Relaxed structures: amorphous Ti85Bi15 oxide

A learned potential made each cell by melting and quenching, and DFT then relaxed it at 0 K.

A cell of the glass, with its volume free (Bi6O67Ti29), relaxed in r2SCAN+rVV10:
102
Lattice="10.7826 0 0 0 10.7826 0 0 0 10.7826" pbc="T T T"
O 8.654 8.028 0.007
O 5.387 2.857 0.144
Ti 3.47 2.257 0.267
O 10.699 4.07 0.473
O 6.013 8.807 0.452
O 2.823 0.544 0.709
O 0.088 1.257 0.671
Ti 1.038 10.511 0.841
O 1.409 8.502 1.017
Ti 10.302 7.765 1.056
O 2.969 3.946 1.211
O 10.043 9.694 1.282
O 1.25 5.875 1.353
Bi 7.434 2.618 1.534
O 7.893 0.535 1.671
O 4.863 6.72 1.66
O 9.495 6.171 1.82
Ti 3.186 5.834 2.004
O 3.598 9.08 1.969
Ti 5.328 8.497 2.067
O 4.084 1.921 2.305
Ti 10.72 4.848 2.355
Ti 3.666 0.075 2.604
O 9.28 3.552 2.632
O 8.19 8.354 2.647
Ti 8.784 10.09 2.7
O 5.547 10.466 2.661
O 1.656 10.463 2.829
O 0.074 7.809 2.995
Ti 1.743 8.503 3.058
O 1.49 2.269 3.156
Ti 3.085 3.264 3.185
O 4.264 4.814 3.209
O 1.688 4.693 3.444
O 2.856 7.063 3.388
Ti 8.993 6.976 3.641
O 10.096 10.644 3.816
O 7.723 5.674 3.95
O 5.779 8.267 3.937
O 7.113 2.941 4.07
O 10.222 5.385 4.146
Ti 0.722 1.072 4.208
Ti 8.575 4.078 4.327
O 7.696 10.485 4.331
O 3.806 10.255 4.42
Ti 5.861 10.021 4.487
O 9.963 2.063 4.924
O 3.778 2.889 4.857
Bi 4.75 6.289 4.945
O 1.461 8.753 4.979
Ti 5.567 2.848 5.231
O 9.327 7.932 5.187
O 5.714 1.012 5.282
Ti 1.303 5.318 5.26
Ti 8.967 0.621 5.429
O 1.816 0.753 5.596
O 2.942 5.565 5.831
O 6.088 4.51 5.9
Ti 2.915 9.638 6.075
O 8.82 4.39 6.224
Ti -0.001 8.311 6.182
O 0.82 3.924 6.32
O 4.098 8.295 6.314
O 10.115 10.377 6.386
O 0.369 6.488 6.487
O 6.242 9.741 6.554
O 7.902 1.433 6.755
O 6.404 6.655 7.018
O 5.189 2.501 7.113
O 3.889 0.163 7.197
Ti 5.716 0.666 7.175
Bi 2.653 2.153 7.164
Ti 7.376 4.997 7.17
O 1.566 9.272 7.401
Ti 10.493 4.716 7.622
Ti 5.768 8.213 7.58
O 10.043 8.537 7.982
O 0.983 1.294 8.204
Ti 0.147 10.551 8.174
O 8.885 5.835 8.276
O 9.901 3.146 8.446
O 7.171 3.675 8.435
Ti 8.267 1.959 8.511
O 7.339 8.417 8.685
O 1.006 5.112 8.849
O 9.351 0.499 8.933
O 6.548 1.071 8.885
O 4.68 4.682 8.894
O 4.563 7.941 8.941
Ti 9.087 7.483 9.045
Ti 5.376 3.078 9.063
O 3.842 1.961 9.246
Bi 1.935 8.003 9.514
O 0.941 9.95 9.833
O 1.779 2.93 10.137
O 10.763 7.151 10.08
Bi 5.265 6.365 10.21
Ti 10.533 2.544 10.261
Bi 7.59 9.933 10.361
O 8.59 2.471 10.485
Ti 1.641 4.734 10.569
O 3.129 6.149 10.684

A cell of the glass, with its volume free (Bi4O64Ti29), relaxed in r2SCAN+rVV10:
97
Lattice="10.4138 0 0 0 10.4138 0 0 0 10.4138" pbc="T T T"
Ti 9.672 9.627 0.038
O 9.952 1.219 0.215
O 3.494 7.952 0.206
O 0.523 8.094 0.46
O 3.613 5.044 0.623
Ti 4.851 6.55 0.706
O 1.372 3.154 0.793
O 6.204 7.972 0.916
Ti 2.579 1.593 0.956
O 2.3 10.162 0.977
Ti 5.098 3.478 1.124
Ti 1.88 4.949 1.135
O 8.833 3.508 1.154
O 4.952 10.094 1.209
O 6.412 2.227 1.61
O 5.876 5.118 1.671
O 9.15 6.712 1.83
Ti 10.254 2.624 1.933
Ti 3.44 9.004 1.87
O 1.615 6.498 2.019
Ti 7.696 8.24 1.97
O 9.486 9.31 1.961
O 4.05 2.213 2.33
Ti 5.619 0.776 2.577
O 1.653 1.777 2.646
O 4.041 7.239 2.628
Ti 0.303 7.793 2.579
Bi 7.957 5.037 2.657
O 7.245 9.906 2.897
O 9.473 1.381 3.009
O 10.256 4.106 3.121
O 2.677 4.581 3.061
O 1.975 8.623 3.135
O 7.273 7.276 3.405
O 4.005 10.096 3.402
Ti 2.702 2.927 3.706
Ti 8.937 10.243 3.743
Ti 2.734 6.584 3.803
O 9.882 8.592 4.134
O 0.837 6.44 4.234
O 5.914 1.103 4.296
O 1.275 0.237 4.73
O 6.288 5.313 4.652
Ti 2.807 9.714 4.74
O 4.097 2.94 4.955
O 1.329 3.031 5
Ti 10.407 4.544 4.997
O 8.961 5.906 5.165
O 3.668 5.711 5.261
O 9.048 0.594 5.429
Ti 7.221 6.771 5.394
O 2.688 7.998 5.448
Ti 0.325 1.508 5.61
Ti 5.05 4.439 5.615
O 9.363 3.127 5.739
O 5.712 8.11 5.824
Ti 5.21 1.521 5.886
O 6.4 3.018 5.951
O 3.806 0.193 6.101
Bi 10.372 7.479 6.065
O 8.226 8.361 6.155
O 0.803 5.237 6.505
O 6.636 0.686 6.837
Ti 7.989 2.329 6.762
Ti 6.783 9.209 6.822
O 1.18 1.185 7.138
O 7.093 6.169 7.127
Bi 3.874 7.192 7.149
O 5.01 4.746 7.441
O 4.167 2.23 7.537
O 7.704 3.598 8.025
Ti 3.327 0.565 8.147
O 8.965 1.31 8.072
O 2.937 9.177 8.119
O 9.801 6.43 8.322
Ti 0.831 5.037 8.392
O 6.324 8.641 8.439
O 1.913 6.945 8.486
O 0.126 3.351 8.646
O 2.566 4.419 8.555
Ti 6.765 5.222 8.627
Ti 4.113 3.591 8.729
Ti 0.302 1.554 8.786
O 0.401 9.676 9.028
O 4.812 0.257 9.125
O 2.136 1.276 9.408
O 5.333 6.299 9.442
Ti 1.897 8.397 9.524
O 5.828 3.741 9.762
Bi 7.837 2.265 10.05
O 7.899 5.562 10.028
Ti 6.001 9.549 10.022
Ti 9.408 6.588 10.071
O 8.505 8.228 10.187
O 0.553 5.44 10.317
O 7.504 0.021 10.396
O 3.881 2.58 10.377

A cell of the glass, with its volume free (Bi6O67Ti29), relaxed in r2SCAN+rVV10:
102
Lattice="10.8506 0 0 0 10.8506 0 0 0 10.8506" pbc="T T T"
Bi 1.653 7.04 0.121
Ti 0.665 3.879 0.333
O 5.952 4.447 0.326
O 3.66 0.607 0.41
O 5.414 7.228 0.351
O 10.352 7.898 0.353
O 6.406 9.585 0.354
O 8.004 6.666 0.68
Ti 10.247 0.486 0.897
O 10.611 2.303 0.868
Ti 4.544 5.778 0.972
O 8.088 3.313 1.083
Bi 5.769 0.637 1.243
O 2.624 8.896 1.168
Ti 7.013 8.115 1.281
Ti 2.237 10.677 1.29
O 1.764 4.395 1.593
O 0.344 9.962 1.746
O 10.156 4.556 1.87
O 3.271 6.688 1.961
Ti 6.692 4.108 2.111
Ti 10.333 8.439 2.226
O 8.561 8.931 2.161
Ti 9.612 2.952 2.45
O 9.241 0.894 2.511
O 0.534 6.939 2.518
O 1.973 0.948 2.696
O 5.135 5.152 2.651
O 6.074 2.607 2.769
O 4.329 9.843 2.845
O 6.302 7.781 2.912
Ti 3.286 8.274 2.929
Ti 0.701 5.203 3.11
O 6.727 10.64 3.13
O 7.426 5.279 3.416
O 0.294 2.896 3.686
Ti 8.476 10.381 3.749
O 1.897 8.817 3.916
O 8.694 3.223 4.102
Ti 5.72 6.296 4.101
O 10.129 9.336 4.067
Ti 5.641 9.41 4.145
O 3.665 2.462 4.206
O 2.191 5.267 4.174
Ti 1.975 1.849 4.262
O 10.226 5.437 4.409
O 4.492 7.753 4.421
O 7.419 9.178 4.943
O 0.291 0.795 4.958
Bi 5.556 2.8 5.015
Ti 8.568 5.281 4.97
Ti 0.857 9.841 4.977
O 8.52 0.735 5.181
Ti 9.818 2.056 5.167
O 2.544 0.249 5.331
O 4.739 4.886 5.321
O 6.918 6.422 5.445
O 5.317 10.364 5.732
Ti 2.912 4.942 5.758
O 1.816 3.27 5.873
O 9.237 6.677 6.405
O 8.266 4.23 6.507
O 2.51 6.548 6.548
O 0.63 8.929 6.531
Ti 7.076 9.872 6.676
Ti 3.634 0.171 6.789
O 4.751 1.827 6.856
O 10.175 2.356 6.95
O 3.287 9.295 7.233
O 8.865 9.526 7.153
Ti 9.884 7.954 7.411
Ti 2.026 7.924 7.568
O 6.341 8.517 7.606
Ti 1.506 3.154 7.679
O 3.073 4.257 7.742
Bi 7.046 6.335 7.69
O 7.117 0.593 7.821
O 2.194 1.274 7.867
Ti 9.381 3.943 7.946
O 0.233 4.483 7.889
Bi 9.241 0.58 8.457
O 0.45 7.444 8.504
Ti 5.541 1.695 8.595
O 6.101 3.673 8.579
O 5.019 6.251 8.592
O 4.367 0.239 8.789
O 8.695 7.562 8.905
Ti 4.374 4.552 9.027
O 8.839 2.619 9.173
O 8.401 4.983 9.311
O 2.8 7.893 9.301
Bi 4.857 8.579 9.384
O 4.1 2.627 9.573
Ti 2.724 1.367 9.691
O 1.532 2.911 9.72
O 6.589 1.746 10.225
Ti 7.366 3.47 10.169
Ti 9.334 6.581 10.321
O 10.846 5.374 10.373
O 3.415 5.218 10.468
O 9.109 10.836 10.538
O 1.247 0.426 10.664

A cell of the glass, with its volume free (Bi4O64Ti29), relaxed in r2SCAN+rVV10:
97
Lattice="10.4761 0 0 0 10.4761 0 0 0 10.4761" pbc="T T T"
O 4.567 4.497 0.059
Ti 6.254 5.702 0.077
Ti 9.87 6.845 0.168
O 7.36 4.232 0.346
O 9.956 4.958 0.395
O 2.215 3.554 0.469
O 9.529 8.847 0.521
O 1.08 0.193 0.617
O 7.634 6.876 0.594
O 3.819 0.751 0.939
Ti 5.466 1.307 1.149
O 6.806 10.343 1.1
O 9.631 2.604 1.176
O 2.911 8.569 1.171
O 3.034 5.877 1.624
Ti 8.609 4.253 1.704
Ti 2.441 10.175 1.659
Ti 4.079 7.33 1.794
O 5.564 5.888 1.926
Ti 3.958 4.309 1.955
O 5.318 2.942 2.053
O 10.313 7.007 2.12
O 5.639 8.429 2.502
Ti 9.843 8.77 2.461
O 8.839 0.129 2.694
O 7.707 2.956 2.754
O 8.062 8.266 2.853
Ti 6.884 9.795 2.926
Ti 9.318 1.818 2.952
O 2.739 3.334 2.974
O 8.197 5.618 2.968
Ti 6.81 6.893 3.023
O 0.892 9.637 2.964
O 5.597 0.689 3.114
O 10.181 4.145 3.197
O 0.653 1.741 3.513
O 3.118 10.3 3.486
O 3.651 7.179 3.739
O 4.782 4.609 3.861
Ti 10.187 5.981 3.86
Ti 6.136 3.307 3.988
Ti 1.371 3.671 4.072
O 1.474 5.608 4.149
Ti 1.374 0.298 4.497
O 10.009 7.884 4.509
Ti 4.355 0.719 4.589
O 6.342 7.299 4.735
O 8.558 1.888 4.766
O 7.299 9.906 4.842
Ti 3.451 8.381 5.073
O 5.323 2.201 5.191
Ti 3.583 5.464 5.157
O 7.199 4.119 5.291
O 2.679 1.284 5.417
O 9.557 5.403 5.528
O 1.801 9.073 5.496
O 4.726 9.699 5.531
O 10.35 0.102 5.646
O 0.299 3.181 5.638
O 2.614 4.037 5.683
Ti 8.971 3.452 5.891
Ti 8.368 0.465 6.103
Ti 6.903 8.38 6.14
Ti 10.467 8.68 6.064
O 3.402 7.066 6.253
O 4.947 5.144 6.353
O 7.558 6.61 6.745
O 8.675 8.976 6.72
O 8.998 2.032 7.138
Ti 6.505 4.909 7.095
O 0.499 7.133 7.061
O 6.978 0.487 7.264
Bi 1.621 2.576 7.261
Ti 9.206 6.152 7.319
O 5.849 8.349 7.622
O 8.606 4.454 7.652
Bi 5.106 1.464 7.824
O 6.381 3.164 7.793
O 3.569 3.157 8.288
O 0.686 9.409 8.311
Ti 1.71 7.719 8.467
O 3.267 8.676 8.547
Ti 4.572 7.389 8.623
O 6.004 5.826 8.704
O 3.087 6.165 8.669
O 1.128 4.234 8.751
O 9.092 6.996 8.969
Bi 8.048 2.391 9.124
O 0.327 1.838 9.274
O 8.705 0.244 9.424
Ti 3.079 4.446 9.427
Ti 0.034 0.002 9.634
O 5.972 1.566 9.814
O 1.062 7.197 10.044
Bi 7.482 8.955 9.981
Ti 0.546 3.4 10.364
O 5.013 7.439 10.399

A cell of the glass, with its volume free (Bi6O67Ti29), relaxed in r2SCAN+rVV10:
102
Lattice="10.634 0 0 0 10.634 0 0 0 10.634" pbc="T T T"
O 6.182 0.968 0.11
Ti 3.262 4.432 0.077
O 3.955 7.349 0.074
Ti 6.877 9.928 0.521
Ti 5.006 2.282 0.813
Ti 0.627 5.682 0.788
O 7.923 7.964 0.826
O 10.322 9.399 0.809
O 1.397 7.394 0.981
O 7.678 5.173 1.125
O 4.635 4.345 1.416
O 1.695 1.712 1.639
Ti 8.389 3.236 1.631
O 1.849 4.477 1.627
O 3.009 9.231 1.612
O 6.583 2.923 1.731
Ti 4.353 7.854 1.823
O 4.267 1.194 1.927
O 10.005 4.33 1.919
O 5.731 9.159 1.875
O 7.89 10.403 1.993
O 10.119 6.67 2.21
O 9.623 1.927 2.289
Ti 0.761 3.031 2.33
O 5.997 6.765 2.271
Ti 2.476 0.229 2.396
Ti 6.146 4.9 2.392
Ti 0.388 8.33 2.368
Ti 7.43 8.149 2.693
Ti 9.519 0.128 2.864
O 0.685 10.283 2.917
O 3.625 7.094 3.245
O 9.275 8.817 3.342
O 7.865 4.163 3.415
Ti 9.286 5.529 3.46
Bi 5.394 0.37 3.858
O 7.988 6.731 3.913
O 1.232 7.91 3.896
O 3.181 0.384 3.997
O 1.039 3.139 4.079
O 5.734 2.474 4.177
O 5.593 4.894 4.187
O 6.891 9.022 4.275
O 8.979 0.383 4.611
Bi 3.659 3.671 4.775
Ti 2.658 7.393 4.858
O 10.188 5.331 4.989
Ti 6.966 3.522 5.117
Ti 8.587 9.152 5.283
O 8.943 3.093 5.377
O 3.355 5.729 5.441
Bi 5.807 6.927 5.464
O 3.842 8.619 5.505
Ti 0.282 3.473 5.805
O 4.954 0.436 6.004
O 10.116 8.546 6.111
Ti 8.9 1.487 6.31
O 7.02 2.054 6.284
O 0.118 1.764 6.444
O 2.057 3.653 6.444
O 7.078 5.087 6.38
O 7.6 7.925 6.506
O 4.853 3.49 6.615
O 1.673 7.286 6.611
O 8.267 10.286 6.787
O 2.042 10.105 6.893
Bi 9.039 6.147 7.003
Ti 3.923 9.847 6.994
Ti 5.328 1.784 7.342
Ti 0.836 8.806 7.322
O 10.416 4.38 7.521
O 5.025 6.359 7.501
O 5.525 8.833 7.467
Bi 2.614 5.477 7.606
Ti 7.263 9.295 8.045
O 3.899 0.857 8.112
O 6.512 0.504 8.209
O 8.857 2.169 8.173
Ti 6.059 4.852 8.33
O 10.538 10.308 8.415
Bi 1.614 1.19 8.598
O 3.33 8.483 8.604
O 7.966 5.034 8.736
O 6.173 2.949 8.816
O 8.596 7.977 8.904
Ti 4.98 7.635 9.032
O 0.75 8.098 9.142
Ti 9.734 3.716 9.163
O 4.318 4.805 9.229
Ti 7.507 1.607 9.311
O 6.26 6.311 9.678
O 6.118 8.915 9.742
Ti 9.831 9.228 9.74
O 0.456 2.884 9.811
O 8.249 10.408 9.794
O 1.83 5.389 9.956
O 2.112 10.335 10.112
O 9.819 5.54 10.189
Ti 2.31 8.596 10.264
O 3.478 2.673 10.417
Ti 8.023 6.352 10.384
O 8.467 2.844 10.498

A cell of the glass, with its volume free (Bi4O64Ti29), relaxed in r2SCAN+rVV10:
97
Lattice="10.3983 0 0 0 10.3983 0 0 0 10.3983" pbc="T T T"
O 2.658 9.387 0.143
O 6.709 0.632 0.248
O 6.861 6.91 0.235
O 9.813 2.558 0.594
O 2.033 1.836 0.652
O 8.707 4.94 0.726
Bi 7.848 9.192 0.765
O 4.052 7.044 1.024
Ti 4.252 8.864 0.994
Ti 0.282 1.009 1.146
Ti 10.356 6.014 1.07
O 0.952 7.686 1.215
Ti 4.148 5.248 1.26
Ti 6.071 1.805 1.487
O 4.374 0.403 1.566
O 7.651 2.765 1.613
Ti 7.506 6.008 1.71
O 4.515 2.872 1.771
O 8.93 7.159 2.005
O 6.023 8.788 2.132
O 9.196 0.071 2.162
Ti 3.21 1.662 2.195
O 5.805 5.22 2.154
Ti 9.143 3.583 2.395
O 2.857 4.88 2.368
O 0.157 4.965 2.55
O 1.428 0.378 2.565
Ti 1.274 8.94 2.569
O 3.019 8.658 2.911
O 6.71 1.011 3.158
O 8.069 4.727 3.315
O 9.688 2.313 3.577
O 2.068 2.703 3.586
O 7.164 6.803 3.808
Ti 8.507 0.427 3.882
Ti 6.133 8.437 3.901
O 4.797 6.922 3.981
O 4.126 1.203 4.061
Ti 2.415 4.576 4.12
Ti 5.892 5.248 4.1
O 0.371 8.558 4.054
O 1.848 6.387 4.184
O 6.043 3.427 4.319
Bi 9.389 6.415 4.342
O 7.808 9.237 4.326
Ti 3.15 7.588 4.483
Ti 5.883 1.754 4.734
Ti 0.825 2.123 4.889
O 4.023 4.787 4.933
O 10.077 0.377 5.044
O 4.852 9.184 5.009
O 1.02 3.98 5.418
Ti 3.678 0.252 5.611
O 7.627 1.288 5.554
O 2.36 9.019 5.664
O 2.057 1.179 5.892
O 6.302 5.598 5.923
Ti 0.421 9.243 5.936
O 8.93 4.891 6.11
O 5.062 1.232 6.339
O 3.157 6.829 6.303
O 9.877 7.708 6.275
O 10.145 2.305 6.684
Ti 4.632 5.789 6.777
Ti 8.808 1.167 6.986
Ti 0.027 4.21 7.116
Ti 7.488 4.853 7.333
O 9.438 9.882 7.29
O 6.378 3.35 7.423
Ti 3.038 8.247 7.518
O 3.693 4.492 7.591
O 0.921 5.659 7.605
O 4.953 7.579 7.644
O 3.73 9.977 7.653
O 7.836 6.734 7.815
O 1.26 9.005 7.922
Ti 9.092 8.079 8.02
Bi 5.7 0.297 8.477
O 1.399 3.381 8.453
O 8.846 4.156 8.529
O 5.886 5.483 8.483
O 8.271 1.625 8.677
Ti 5.118 3.643 8.785
O 7.541 8.907 8.773
Bi 2.163 1.363 8.894
Ti 2.154 5.046 8.884
Ti 6.319 7.366 8.911
O 4.265 1.934 9.019
O 2.543 7.173 9.014
O 9.911 7.575 9.541
Ti 1.288 8.411 9.772
Ti 8.265 3.009 9.944
O 5.272 8.907 9.858
O 3.788 4.559 9.997
O 6.381 3.224 10.081
O 0.211 10.203 10.27
O 1.135 5.265 10.366
